Relaxed structures from a DFT study of interstitial O at the Σ3 (111)[1-10] symmetric tilt grain boundary in CsCl-type IrAl

They can include metastable forms and reference structures, such as a clean host or a free molecule. Learned potentials proposed many of the starting structures, and made any amorphous part.

A periodic cell (Al64Ir64O), relaxed in r2SCAN with the first 20 atoms held:
129
Lattice="8.4672 0 0 4.2336 7.3328 0 0 0 28.9184" pbc="T T T"
Al 3.175 0.611 0
Al 7.409 0.611 0
Al 5.292 4.277 0
Al 9.526 4.277 0
Ir 3.175 3.055 1.289
Ir 7.409 3.055 1.289
Ir 5.292 6.722 1.289
Ir 9.526 6.722 1.289
Al 1.058 1.833 1.959
Al 5.292 1.833 1.959
Al 3.175 5.5 1.959
Al 7.409 5.5 1.959
Al 1.058 1.833 26.959
Al 5.292 1.833 26.959
Al 3.175 5.5 26.959
Al 7.409 5.5 26.959
Ir 3.175 3.055 27.63
Ir 7.409 3.055 27.63
Ir 5.292 6.722 27.63
Ir 9.526 6.722 27.63
Ir 3.178 0.604 2.964
Ir 7.412 0.604 2.965
Ir 5.295 4.271 2.964
Ir 9.529 4.27 2.963
Al 3.181 3.045 3.78
Al 7.414 3.046 3.781
Al 5.298 6.711 3.781
Al 9.53 6.711 3.782
Ir 1.066 1.819 4.654
Ir 5.299 1.819 4.653
Ir 3.182 5.486 4.654
Ir 7.416 5.486 4.656
Al 3.185 0.593 5.484
Al 7.418 0.594 5.484
Al 5.302 4.261 5.483
Al 9.534 4.261 5.481
Ir 3.187 3.034 6.365
Ir 7.42 3.037 6.367
Ir 5.304 6.701 6.368
Ir 9.535 6.7 6.369
Al 1.071 1.807 7.218
Al 5.307 1.808 7.214
Al 3.188 5.478 7.216
Al 7.422 5.476 7.231
Ir 3.191 0.583 8.071
Ir 7.424 0.584 8.068
Ir 9.543 4.249 8.066
Ir 5.306 4.253 8.069
Al 3.195 3.021 8.948
Al 7.427 3.028 8.952
Al 5.312 6.69 8.963
Al 9.54 6.688 8.967
Ir 1.075 1.795 9.778
Ir 5.316 1.794 9.772
Ir 3.193 5.47 9.778
Ir 7.428 5.467 9.797
Al 9.555 4.249 10.643
Al 3.191 0.57 10.669
Al 7.429 0.565 10.658
Al 5.323 4.236 10.661
Ir 3.215 3.008 11.441
Ir 7.45 3.033 11.465
Ir 5.316 6.663 11.49
Ir 9.521 6.674 11.504
Al 5.287 1.81 12.42
Al 1.101 1.737 12.459
Al 11.638 5.499 12.459
Al 7.421 5.407 12.656
Ir 7.415 0.611 13.136
Ir 9.71 4.106 13.108
Ir 3.214 0.535 13.174
Ir 5.209 4.246 13.164
O 8.03 4.396 14.293
Al 7.021 2.859 14.459
Al 3.176 3.001 14.466
Al 5.237 6.754 14.47
Al 9.611 6.962 14.506
Ir 3.169 0.628 15.758
Ir 7.395 0.682 15.796
Ir 5.216 4.329 15.751
Ir 9.572 4.317 15.767
Al 9.528 1.866 16.425
Al 11.613 5.561 16.433
Al 5.253 1.884 16.491
Al 7.362 5.53 16.462
Ir 3.152 3.11 17.436
Ir 7.408 3.111 17.438
Ir 5.271 6.756 17.44
Ir 9.498 6.771 17.44
Al 7.394 0.649 18.27
Al 3.15 0.656 18.255
Al 5.28 4.316 18.255
Al 9.514 4.324 18.257
Ir 5.273 1.873 19.135
Ir 9.508 1.871 19.132
Ir 7.395 5.538 19.138
Ir 11.627 5.537 19.136
Al 3.159 3.089 19.96
Al 7.395 3.092 19.962
Al 5.279 6.756 19.96
Al 9.512 6.754 19.963
Ir 3.162 0.642 20.847
Ir 7.394 0.643 20.849
Ir 5.279 4.308 20.847
Ir 9.514 4.307 20.849
Al 5.28 1.86 21.703
Al 9.515 1.86 21.698
Al 7.397 5.526 21.701
Al 11.631 5.526 21.7
Ir 3.166 3.078 22.55
Ir 5.282 6.745 22.549
Ir 7.399 3.078 22.55
Ir 9.516 6.744 22.55
Al 3.167 0.63 23.435
Al 7.401 0.63 23.436
Al 5.284 4.296 23.435
Al 9.518 4.296 23.436
Ir 5.285 1.848 24.265
Ir 9.519 1.848 24.263
Ir 7.402 5.515 24.264
Ir 11.636 5.514 24.263
Al 3.17 3.066 25.138
Al 7.404 3.067 25.138
Al 5.287 6.733 25.138
Al 9.521 6.733 25.138
Ir 3.171 0.618 25.954
Ir 7.405 0.618 25.954
Ir 5.288 4.285 25.954
Ir 9.522 4.284 25.954

A slab (Al64Ir64O), relaxed in r2SCAN with the first 20 atoms held:
129
Lattice="8.4672 0 0 4.2336 7.3328 0 0 0 40.12" pbc="T T F"
Al 5.289 1.839 17.598
Al 9.523 1.839 17.598
Al 7.406 5.506 17.598
Al 11.639 5.506 17.598
Ir 3.172 3.061 18.259
Ir 7.406 3.061 18.259
Ir 5.289 6.728 18.259
Ir 9.523 6.728 18.259
Al 3.172 0.617 19.563
Al 7.406 0.617 19.563
Al 5.289 4.283 19.563
Al 9.523 4.283 19.563
Ir 3.172 3.061 20.841
Ir 7.406 3.061 20.841
Ir 5.289 6.728 20.841
Ir 9.523 6.728 20.841
Al 5.289 1.839 21.519
Al 9.523 1.839 21.519
Al 7.406 5.506 21.519
Al 11.639 5.506 21.519
Ir 3.172 0.619 6.494
Ir 7.406 0.619 6.494
Ir 5.289 4.286 6.494
Ir 9.523 4.286 6.494
Al 5.289 1.84 7.069
Al 9.523 1.84 7.069
Al 7.406 5.507 7.069
Al 11.639 5.507 7.069
Ir 3.172 3.062 8.055
Ir 7.406 3.062 8.055
Ir 5.289 6.729 8.055
Ir 9.523 6.729 8.055
Al 3.172 0.617 8.882
Al 7.406 0.617 8.882
Al 5.289 4.284 8.882
Al 9.523 4.284 8.882
Ir 5.289 1.84 9.762
Ir 9.523 1.84 9.762
Ir 7.406 5.506 9.762
Ir 11.639 5.506 9.762
Al 3.172 3.061 10.567
Al 7.406 3.061 10.567
Al 5.289 6.728 10.567
Al 9.523 6.728 10.567
Ir 3.172 0.617 11.479
Ir 7.406 0.617 11.479
Ir 5.289 4.284 11.479
Ir 9.523 4.284 11.479
Al 5.289 1.839 12.321
Al 9.523 1.839 12.321
Al 7.406 5.505 12.321
Al 11.639 5.505 12.321
Ir 3.172 3.061 13.176
Ir 7.406 3.061 13.176
Ir 5.289 6.728 13.176
Ir 9.523 6.728 13.176
Al 3.172 0.617 14.061
Al 7.406 0.617 14.061
Al 5.289 4.283 14.061
Al 9.523 4.283 14.061
Ir 5.289 1.839 14.89
Ir 9.523 1.839 14.89
Ir 7.406 5.506 14.89
Ir 11.639 5.506 14.89
Al 3.172 3.061 15.764
Al 7.406 3.061 15.764
Al 5.289 6.728 15.764
Al 9.523 6.728 15.764
Ir 3.172 0.618 16.582
Ir 7.406 0.618 16.582
Ir 5.289 4.284 16.582
Ir 9.523 4.284 16.582
Ir 3.172 0.617 22.52
Ir 7.406 0.618 22.521
Ir 5.289 4.283 22.52
Ir 9.523 4.282 22.52
Al 3.172 3.059 23.34
Al 7.406 3.059 23.342
Al 5.289 6.727 23.339
Al 9.523 6.726 23.338
Ir 5.288 1.839 24.212
Ir 9.523 1.838 24.217
Ir 7.405 5.504 24.209
Ir 11.64 5.504 24.211
Al 3.172 0.616 25.048
Al 7.407 0.616 25.049
Al 5.29 4.281 25.049
Al 9.521 4.28 25.048
Ir 3.172 3.059 25.927
Ir 7.407 3.058 25.928
Ir 5.29 6.726 25.923
Ir 9.523 6.725 25.916
Al 5.291 1.837 26.789
Al 9.521 1.836 26.81
Al 7.406 5.501 26.78
Al 11.64 5.502 26.786
Ir 3.178 0.61 27.629
Ir 7.401 0.611 27.627
Ir 5.295 4.281 27.635
Ir 9.518 4.285 27.63
Al 3.172 3.054 28.512
Al 7.41 3.053 28.54
Al 5.283 6.726 28.509
Al 9.525 6.726 28.502
Ir 1.055 1.829 29.341
Ir 5.296 1.826 29.344
Ir 7.413 5.511 29.341
Ir 11.628 5.503 29.335
Al 5.296 4.265 30.247
Al 3.141 0.639 30.28
Al 7.432 0.628 30.274
Al 9.519 4.238 30.261
Ir 3.186 3.068 31.014
Ir 5.281 6.704 31.016
Ir 9.521 6.733 31.013
Ir 7.408 3.035 31.071
Al 7.426 5.516 31.993
Al 5.272 1.812 32.099
Al 3.181 5.484 32.072
Ir 5.309 4.249 32.741
Ir 9.546 4.293 32.737
Ir 7.331 0.505 32.768
Ir 3.085 0.64 32.785
Al 9.431 1.892 33.295
Al 3.271 3.126 33.591
Al 5.4 6.522 33.582
Al 9.395 6.674 33.588
Al 7.355 3.42 33.776
O 7.964 1.858 34.37

A slab (Al64Ir64O), relaxed in r2SCAN with the first 20 atoms held:
129
Lattice="8.4672 0 0 4.2336 7.3328 0 0 0 40.12" pbc="T T F"
Al 5.289 1.839 17.598
Al 9.523 1.839 17.598
Al 7.406 5.506 17.598
Al 11.639 5.506 17.598
Ir 3.172 3.061 18.259
Ir 7.406 3.061 18.259
Ir 5.289 6.728 18.259
Ir 9.523 6.728 18.259
Al 3.172 0.617 19.563
Al 7.406 0.617 19.563
Al 5.289 4.283 19.563
Al 9.523 4.283 19.563
Ir 3.172 3.061 20.841
Ir 7.406 3.061 20.841
Ir 5.289 6.728 20.841
Ir 9.523 6.728 20.841
Al 5.289 1.839 21.519
Al 9.523 1.839 21.519
Al 7.406 5.506 21.519
Al 11.639 5.506 21.519
Ir 3.172 0.619 6.493
Ir 7.406 0.619 6.493
Ir 5.289 4.285 6.493
Ir 9.523 4.286 6.493
Al 5.289 1.84 7.069
Al 9.523 1.84 7.069
Al 7.406 5.506 7.069
Al 11.639 5.506 7.069
Ir 3.172 3.062 8.054
Ir 7.406 3.062 8.054
Ir 5.289 6.728 8.054
Ir 9.523 6.728 8.054
Al 3.172 0.617 8.881
Al 7.406 0.617 8.881
Al 5.289 4.284 8.881
Al 9.523 4.284 8.881
Ir 5.289 1.84 9.761
Ir 9.523 1.84 9.761
Ir 7.406 5.506 9.761
Ir 11.639 5.506 9.761
Al 3.172 3.061 10.567
Al 7.406 3.061 10.567
Al 5.289 6.728 10.567
Al 9.523 6.728 10.567
Ir 3.172 0.617 11.479
Ir 7.406 0.617 11.479
Ir 5.289 4.283 11.479
Ir 9.523 4.284 11.479
Al 5.289 1.839 12.321
Al 9.523 1.839 12.321
Al 7.406 5.505 12.321
Al 11.639 5.505 12.321
Ir 3.172 3.061 13.176
Ir 7.406 3.061 13.176
Ir 5.289 6.728 13.176
Ir 9.523 6.728 13.176
Al 3.172 0.617 14.061
Al 7.406 0.617 14.061
Al 5.289 4.283 14.061
Al 9.523 4.283 14.061
Ir 5.289 1.839 14.89
Ir 9.523 1.839 14.89
Ir 7.406 5.506 14.89
Ir 11.639 5.506 14.89
Al 3.172 3.061 15.764
Al 7.406 3.061 15.764
Al 5.289 6.728 15.764
Al 9.523 6.728 15.764
Ir 3.172 0.618 16.581
Ir 7.406 0.618 16.581
Ir 5.289 4.284 16.582
Ir 9.523 4.284 16.582
Ir 3.171 0.617 22.521
Ir 7.406 0.617 22.521
Ir 5.289 4.284 22.521
Ir 9.522 4.283 22.524
Al 3.171 3.06 23.339
Al 7.406 3.06 23.339
Al 5.289 6.725 23.339
Al 9.523 6.725 23.337
Ir 5.289 1.836 24.209
Ir 9.522 1.837 24.216
Ir 7.405 5.504 24.216
Ir 11.639 5.504 24.216
Al 3.171 0.615 25.046
Al 7.406 0.615 25.046
Al 5.289 4.28 25.045
Al 9.522 4.279 25.051
Ir 3.172 3.058 25.927
Ir 7.404 3.058 25.927
Ir 5.288 6.723 25.928
Ir 9.522 6.723 25.923
Al 5.288 1.836 26.772
Al 9.522 1.837 26.791
Al 7.407 5.5 26.795
Al 11.637 5.5 26.795
Ir 3.173 0.615 27.633
Ir 7.403 0.615 27.633
Ir 5.288 4.275 27.632
Ir 9.522 4.273 27.637
Al 3.167 3.062 28.529
Al 7.409 3.062 28.529
Al 5.288 6.723 28.509
Al 9.522 6.714 28.496
Ir 5.288 1.832 29.331
Ir 9.522 1.841 29.353
Ir 7.413 5.497 29.353
Ir 11.63 5.497 29.353
Al 3.153 0.609 30.249
Al 7.423 0.609 30.249
Al 5.288 4.293 30.225
Al 9.522 4.268 30.298
Ir 5.288 6.73 31.008
Ir 9.522 6.71 31.002
Ir 3.174 3.055 31.063
Ir 7.402 3.055 31.063
Al 5.288 1.792 31.92
Al 9.521 1.849 32.129
Al 7.463 5.492 32.196
Al 11.581 5.493 32.192
Ir 3.187 0.619 32.746
Ir 7.388 0.62 32.747
Ir 5.288 4.472 32.67
Ir 9.523 4.253 32.811
Al 5.288 6.826 33.588
Al 9.522 6.771 33.622
Al 3.538 2.862 33.774
Al 7.035 2.861 33.774
O 5.287 3.088 34.361

A slab (Al64Ir64O), relaxed in r2SCAN with the first 20 atoms held:
129
Lattice="8.4672 0 0 4.2336 7.3328 0 0 0 40.12" pbc="T T F"
Al 5.289 1.839 17.598
Al 9.523 1.839 17.598
Al 7.406 5.506 17.598
Al 11.639 5.506 17.598
Ir 3.172 3.061 18.259
Ir 7.406 3.061 18.259
Ir 5.289 6.728 18.259
Ir 9.523 6.728 18.259
Al 3.172 0.617 19.563
Al 7.406 0.617 19.563
Al 5.289 4.283 19.563
Al 9.523 4.283 19.563
Ir 3.172 3.061 20.841
Ir 7.406 3.061 20.841
Ir 5.289 6.728 20.841
Ir 9.523 6.728 20.841
Al 5.289 1.839 21.519
Al 9.523 1.839 21.519
Al 7.406 5.506 21.519
Al 11.639 5.506 21.519
Ir 3.172 0.619 6.492
Ir 7.406 0.619 6.492
Ir 5.289 4.285 6.492
Ir 9.522 4.285 6.492
Al 5.289 1.84 7.068
Al 9.522 1.84 7.068
Al 7.406 5.506 7.068
Al 11.639 5.506 7.068
Ir 3.172 3.062 8.054
Ir 7.406 3.062 8.054
Ir 5.289 6.728 8.054
Ir 9.523 6.728 8.054
Al 3.172 0.617 8.881
Al 7.406 0.617 8.88
Al 5.289 4.284 8.881
Al 9.522 4.284 8.881
Ir 5.289 1.839 9.761
Ir 9.522 1.839 9.761
Ir 7.406 5.506 9.761
Ir 11.639 5.506 9.761
Al 3.172 3.061 10.566
Al 7.406 3.061 10.566
Al 5.289 6.727 10.566
Al 9.523 6.727 10.566
Ir 3.172 0.617 11.479
Ir 7.406 0.617 11.479
Ir 5.289 4.283 11.479
Ir 9.523 4.283 11.479
Al 5.289 1.839 12.321
Al 9.522 1.839 12.321
Al 7.406 5.505 12.321
Al 11.639 5.505 12.321
Ir 3.172 3.061 13.175
Ir 7.406 3.061 13.175
Ir 5.289 6.727 13.175
Ir 9.523 6.727 13.175
Al 3.172 0.617 14.06
Al 7.406 0.617 14.06
Al 5.289 4.283 14.061
Al 9.523 4.283 14.06
Ir 5.289 1.839 14.89
Ir 9.522 1.839 14.89
Ir 7.406 5.506 14.89
Ir 11.639 5.506 14.89
Al 3.172 3.061 15.764
Al 7.406 3.061 15.764
Al 5.289 6.728 15.764
Al 9.523 6.728 15.764
Ir 3.172 0.618 16.581
Ir 7.406 0.618 16.581
Ir 5.289 4.284 16.582
Ir 9.522 4.284 16.581
Ir 3.172 0.617 22.522
Ir 7.406 0.617 22.524
Ir 5.289 4.283 22.522
Ir 9.523 4.283 22.522
Al 3.173 3.059 23.338
Al 7.406 3.059 23.338
Al 5.289 6.725 23.34
Al 9.523 6.726 23.338
Ir 5.29 1.837 24.216
Ir 9.523 1.837 24.216
Ir 7.407 5.503 24.213
Ir 11.64 5.503 24.216
Al 3.172 0.613 25.047
Al 7.407 0.613 25.049
Al 5.29 4.281 25.047
Al 9.524 4.28 25.047
Ir 3.174 3.056 25.928
Ir 7.407 3.058 25.926
Ir 5.29 6.723 25.929
Ir 9.523 6.723 25.926
Al 5.29 1.834 26.791
Al 9.523 1.832 26.789
Al 7.406 5.501 26.785
Al 11.641 5.502 26.79
Ir 3.17 0.606 27.637
Ir 7.408 0.61 27.635
Ir 5.293 4.282 27.637
Ir 9.524 4.277 27.636
Al 7.404 3.05 28.507
Al 3.172 3.055 28.505
Al 5.289 6.722 28.53
Al 9.527 6.726 28.507
Ir 5.287 1.834 29.344
Ir 9.518 1.827 29.352
Ir 7.415 5.493 29.357
Ir 11.641 5.504 29.352
Al 3.168 0.614 30.25
Al 5.283 4.278 30.249
Al 7.41 0.608 30.276
Al 9.524 4.276 30.256
Ir 7.393 3.03 31.023
Ir 3.172 3.053 31.011
Ir 9.537 6.743 31.024
Ir 5.272 6.729 31.068
Al 9.511 1.834 32.105
Al 7.394 5.506 32.053
Al 11.632 5.508 32.107
Al 5.264 1.846 32.179
Ir 3.155 0.62 32.736
Ir 5.273 4.286 32.735
Ir 9.507 4.286 32.746
Ir 7.331 0.655 32.83
Al 3.157 3.06 33.603
Al 7.372 3.198 33.61
Al 9.376 6.674 33.611
Al 5.495 6.602 33.77
O 8.354 0.053 34.468
